Relaxed point defects in Ga2S3 (R-3m)

Each is one defect in a periodic cell, named by the atoms that it adds and removes. Nearby atoms may have rearranged, and its site needn't be the most stable one. Unless it was free, the lattice is the bulk crystal's, which may come from another functional.

One Ga vacancy (Ga23S36, charge -3), relaxed in r2SCAN+rVV10:
59
Lattice="-5.2902 9.1628 0 -7.0535 2.0362 -8.753 -10.5803 -6.1086 0" pbc="T T T"
Ga -16.56 -1.401 -6.801
Ga -12.987 -1.394 -6.814
Ga -18.333 1.638 -6.787
Ga -7.749 1.638 -6.78
Ga -14.771 1.771 -6.795
Ga -11.252 1.767 -6.782
Ga -16.433 4.637 -6.792
Ga -9.616 4.644 -6.764
Ga -20.079 4.694 -6.799
Ga -14.676 7.685 -6.783
Ga -11.368 7.682 -6.764
S -14.774 -2.415 -5.799
S -16.54 0.636 -5.809
S -13.024 0.639 -5.825
S -9.521 0.606 -5.819
S -5.968 0.625 -5.791
S -18.308 3.69 -5.805
S -14.697 3.73 -5.831
S -11.355 3.726 -5.821
S -7.738 3.69 -5.794
S -13.028 6.626 -5.819
S -16.539 6.721 -5.823
S -9.514 6.728 -5.794
S -7.783 1.622 -2.996
S -4.179 1.618 -2.988
S -5.981 4.725 -2.991
S -11.274 -4.476 -2.896
S -13.083 -1.444 -2.872
S -9.547 -1.424 -2.905
S -5.965 -1.368 -2.889
S -14.795 1.639 -2.9
S -11.298 1.616 -2.902
S -13.025 4.701 -2.902
S -9.462 4.686 -2.886
S -7.729 7.758 -2.906
Ga -7.733 -2.401 -1.769
Ga -9.489 0.631 -1.75
Ga -11.239 3.673 -1.758
Ga -11.307 -2.451 -1.707
Ga -13.056 0.59 -1.697
Ga -2.483 0.627 -1.701
Ga -5.986 0.752 -1.715
Ga -7.637 3.611 -1.7
Ga -4.341 3.602 -1.712
Ga -14.795 3.672 -1.733
Ga -9.493 6.734 -1.723
Ga -5.981 6.699 -1.734
S -7.75 -0.403 -0.26
S -9.517 2.648 -0.257
S -5.981 2.651 -0.279
S -11.27 5.709 -0.255
S -9.492 -3.451 -0.245
S -11.27 -0.402 -0.235
S -4.213 -0.4 -0.247
S -13.026 2.665 -0.242
S -2.447 2.653 -0.229
S -7.738 5.713 -0.25
S -4.219 5.717 -0.232
S -5.97 8.769 -0.232

Ga in place of one S atom (Ga25S35, charge +1), loosely relaxed in r2SCAN+rVV10:
60
Lattice="-5.2902 9.1628 0 -7.0535 2.0362 -8.753 -10.5803 -6.1086 0" pbc="T T T"
S -18.917 5.104 -8.693
Ga -13.274 9.977 -8.687
S -17.669 1.638 -8.62
S -15.574 4.668 -8.555
S -14.096 7.739 -8.596
S -21.017 2.471 -8.5
Ga -12.388 1.015 -7.254
Ga -14.152 -2.154 -7.18
Ga -10.496 4.108 -7.231
Ga -17.659 -2.062 -7.082
Ga -15.871 1.054 -7.048
Ga -17.473 4.252 -6.964
Ga -12.346 7.017 -6.986
Ga -19.266 1.184 -6.95
Ga -15.829 7.326 -6.947
Ga -14.248 4.126 -6.725
Ga -10.522 9.903 -6.616
Ga -8.765 1.103 -6.448
S -14.105 -0.109 -6.06
S -12.341 3.095 -6.134
S -15.928 -3.195 -6.025
S -10.428 6.119 -6.004
S -12.298 -2.918 -5.873
S -17.559 -0.113 -5.912
S -10.698 0.124 -5.794
S -15.917 2.95 -5.729
S -19.149 3.105 -5.711
S -8.854 3.215 -5.746
S -14.096 6.144 -5.735
S -12.329 8.963 -5.592
S -10.594 -3.836 -3.155
S -3.613 2.172 -3.111
S -5.353 -0.946 -3.022
S -12.238 5.251 -2.958
S -5.379 5.282 -2.964
S -9.023 -0.894 -2.856
S -13.981 2.235 -2.887
S -7.234 8.245 -2.936
S -8.845 5.101 -2.832
S -10.566 2.033 -2.694
S -6.959 2.124 -2.7
S -12.471 -0.905 -2.59
Ga -12.357 -4.881 -2.19
Ga -14.128 4.356 -2.083
Ga -15.841 1.267 -2.014
Ga -7.172 -1.85 -1.939
Ga -3.735 4.125 -1.898
Ga -5.138 1.014 -1.794
Ga -10.644 4.142 -1.681
Ga -7.048 4.236 -1.723
Ga -9.05 7.171 -1.745
Ga -10.671 -2.017 -1.584
Ga -8.726 1.081 -1.614
Ga -12.412 1.181 -1.463
S -8.853 -3.605 -0.127
S -7.227 -0.458 -0.089
S -3.815 -0.054 -0.132
S -1.527 2.376 -0.133
S -4.846 3.269 -0.072
S -10.323 6.019 -0.003
